Relaxed structures from a DFT study of BHN(CH3)2 adsorbed on Mo(110)

They can include metastable forms and reference structures, such as a clean host or a free molecule. Learned potentials proposed many of the starting structures, and made any amorphous part.

A slab (BC2H7Mo64N), relaxed in rev-vdW-DF2 with the first 32 atoms held:
75
Lattice="10.9074 0 0 -3.6358 10.2836 0 0 0 25" pbc="T T F"
Mo 0 0 6
Mo 2.727 0 6
Mo 5.454 0 6
Mo 8.181 0 6
Mo -0.909 2.571 6
Mo 1.818 2.571 6
Mo 4.545 2.571 6
Mo 7.272 2.571 6
Mo -1.818 5.142 6
Mo 0.909 5.142 6
Mo 3.636 5.142 6
Mo 6.363 5.142 6
Mo -2.727 7.713 6
Mo 0 7.713 6
Mo 2.727 7.713 6
Mo 5.454 7.713 6
Mo 0.909 1.285 8.226
Mo 3.636 1.285 8.226
Mo 6.363 1.285 8.226
Mo 9.089 1.285 8.226
Mo 0 3.856 8.226
Mo 2.727 3.856 8.226
Mo 5.454 3.856 8.226
Mo 8.181 3.856 8.226
Mo -0.909 6.427 8.226
Mo 1.818 6.427 8.226
Mo 4.545 6.427 8.226
Mo 7.272 6.427 8.226
Mo -1.818 8.998 8.226
Mo 0.909 8.998 8.226
Mo 3.636 8.998 8.226
Mo 6.363 8.998 8.226
Mo -0.011 7.698 10.446
Mo -0.001 -0.001 10.455
Mo 5.451 0.003 10.452
Mo 8.17 0.008 10.473
Mo -0.906 2.569 10.464
Mo 1.824 2.568 10.459
Mo 4.558 2.564 10.475
Mo 7.281 2.583 10.454
Mo -1.817 5.143 10.471
Mo 0.913 5.141 10.464
Mo 3.636 5.141 10.455
Mo 6.361 5.144 10.467
Mo 2.719 7.715 10.471
Mo 5.449 7.716 10.458
Mo 8.176 7.714 10.466
Mo -0.906 10.278 10.47
Mo 0.914 1.284 12.605
Mo 3.617 1.291 12.617
Mo 9.115 1.291 12.594
Mo 2.73 3.843 12.604
Mo 0.005 3.854 12.6
Mo 5.446 3.88 12.59
Mo 8.194 3.868 12.601
Mo -0.909 6.423 12.6
Mo 1.827 6.409 12.595
Mo 4.537 6.434 12.605
Mo 7.267 6.429 12.598
Mo -1.845 8.997 12.591
Mo 3.664 8.983 12.596
Mo 6.349 9.002 12.606
Mo 6.397 1.31 12.7
Mo 0.906 9 12.672
B 5.233 0.081 14.179
H 1.201 9.197 14.577
N 6.073 0.965 15.008
H 4.614 2.489 15.23
H 3.962 9.789 15.244
C 7.164 0.355 15.793
C 5.462 2.064 15.784
H 7.959 1.097 15.967
H 6.21 2.855 15.957
H 5.105 1.686 16.759
H 3.144 10.282 16.765

A slab (BC2H7Mo64N), relaxed in rev-vdW-DF2 with the first 32 atoms held:
75
Lattice="10.9074 0 0 -3.6358 10.2836 0 0 0 25" pbc="T T F"
Mo 0 0 6
Mo 2.727 0 6
Mo 5.454 0 6
Mo 8.181 0 6
Mo -0.909 2.571 6
Mo 1.818 2.571 6
Mo 4.545 2.571 6
Mo 7.272 2.571 6
Mo -1.818 5.142 6
Mo 0.909 5.142 6
Mo 3.636 5.142 6
Mo 6.363 5.142 6
Mo -2.727 7.713 6
Mo 0 7.713 6
Mo 2.727 7.713 6
Mo 5.454 7.713 6
Mo 0.909 1.285 8.226
Mo 3.636 1.285 8.226
Mo 6.363 1.285 8.226
Mo 9.089 1.285 8.226
Mo 0 3.856 8.226
Mo 2.727 3.856 8.226
Mo 5.454 3.856 8.226
Mo 8.181 3.856 8.226
Mo -0.909 6.427 8.226
Mo 1.818 6.427 8.226
Mo 4.545 6.427 8.226
Mo 7.272 6.427 8.226
Mo -1.818 8.998 8.226
Mo 0.909 8.998 8.226
Mo 3.636 8.998 8.226
Mo 6.363 8.998 8.226
Mo 4.537 2.545 10.432
Mo -2.703 7.731 10.43
Mo 2.734 0.005 10.467
Mo 8.18 0.004 10.456
Mo 10.905 -0.001 10.467
Mo 1.814 2.574 10.468
Mo 7.271 2.573 10.463
Mo 9.991 2.579 10.467
Mo 0.909 5.146 10.456
Mo 3.644 5.136 10.467
Mo 9.084 5.145 10.474
Mo 6.359 5.154 10.464
Mo 0.004 7.713 10.458
Mo 2.739 7.709 10.469
Mo 5.462 7.713 10.481
Mo 1.822 10.28 10.459
Mo 0.919 1.278 12.6
Mo 3.638 1.287 12.59
Mo 6.379 1.264 12.6
Mo 9.084 1.31 12.601
Mo 5.462 3.845 12.601
Mo -0.006 3.869 12.608
Mo 2.711 3.861 12.586
Mo 8.222 3.86 12.645
Mo -0.892 6.424 12.613
Mo 1.816 6.427 12.608
Mo 7.312 6.428 12.615
Mo -1.828 8.984 12.594
Mo 0.903 9.001 12.598
Mo 3.623 9.037 12.612
Mo 6.36 8.997 12.593
Mo 4.485 6.5 12.716
B 5.929 5.383 14.152
H 5.79 4.116 14.45
N 5.062 6.228 15.009
H 6.402 7.865 15.118
H 3.658 4.678 15.357
C 5.591 7.412 15.709
C 4.05 5.57 15.862
H 4.792 8.154 15.862
H 3.219 6.265 16.055
H 6.003 7.112 16.69
H 4.504 5.274 16.825

A slab (BC2H7Mo64N), relaxed in rev-vdW-DF2 with the first 32 atoms held:
75
Lattice="10.9074 0 0 -3.6358 10.2836 0 0 0 25" pbc="T T F"
Mo 0 0 6
Mo 2.727 0 6
Mo 5.454 0 6
Mo 8.181 0 6
Mo -0.909 2.571 6
Mo 1.818 2.571 6
Mo 4.545 2.571 6
Mo 7.272 2.571 6
Mo -1.818 5.142 6
Mo 0.909 5.142 6
Mo 3.636 5.142 6
Mo 6.363 5.142 6
Mo -2.727 7.713 6
Mo 0 7.713 6
Mo 2.727 7.713 6
Mo 5.454 7.713 6
Mo 0.909 1.285 8.226
Mo 3.636 1.285 8.226
Mo 6.363 1.285 8.226
Mo 9.089 1.285 8.226
Mo 0 3.856 8.226
Mo 2.727 3.856 8.226
Mo 5.454 3.856 8.226
Mo 8.181 3.856 8.226
Mo -0.909 6.427 8.226
Mo 1.818 6.427 8.226
Mo 4.545 6.427 8.226
Mo 7.272 6.427 8.226
Mo -1.818 8.998 8.226
Mo 0.909 8.998 8.226
Mo 3.636 8.998 8.226
Mo 6.363 8.998 8.226
Mo 4.529 2.56 10.446
Mo -2.72 7.742 10.436
Mo 2.732 0.008 10.468
Mo 5.455 0.002 10.468
Mo 8.184 0.001 10.457
Mo 10.905 -0.001 10.458
Mo -0.909 2.574 10.459
Mo 1.814 2.574 10.459
Mo 7.257 2.582 10.472
Mo 0.911 5.143 10.454
Mo 3.648 5.134 10.467
Mo 6.373 5.137 10.467
Mo -1.814 5.161 10.467
Mo -0.001 7.712 10.467
Mo 2.73 7.713 10.459
Mo 5.463 7.708 10.471
Mo 0.91 1.277 12.598
Mo 3.632 1.288 12.595
Mo 6.365 1.274 12.584
Mo 9.098 1.273 12.613
Mo 0.038 3.855 12.615
Mo 2.694 3.853 12.596
Mo -0.895 6.424 12.601
Mo 1.822 6.433 12.599
Mo 7.271 6.444 12.63
Mo 4.513 6.461 12.609
Mo -1.83 8.986 12.592
Mo 0.905 9.005 12.604
Mo 3.639 9 12.604
Mo 6.357 9.001 12.615
Mo 8.275 3.806 12.666
Mo 5.427 3.874 12.669
B 6.935 4.791 14.17
H 7.972 4.058 14.509
N 5.742 4.367 14.943
H 4.857 6.306 14.945
H 6.498 2.438 15.383
C 4.867 5.377 15.553
H 3.841 4.995 15.661
C 5.84 3.191 15.835
H 4.841 2.754 15.986
H 5.262 5.67 16.545
H 6.256 3.494 16.812
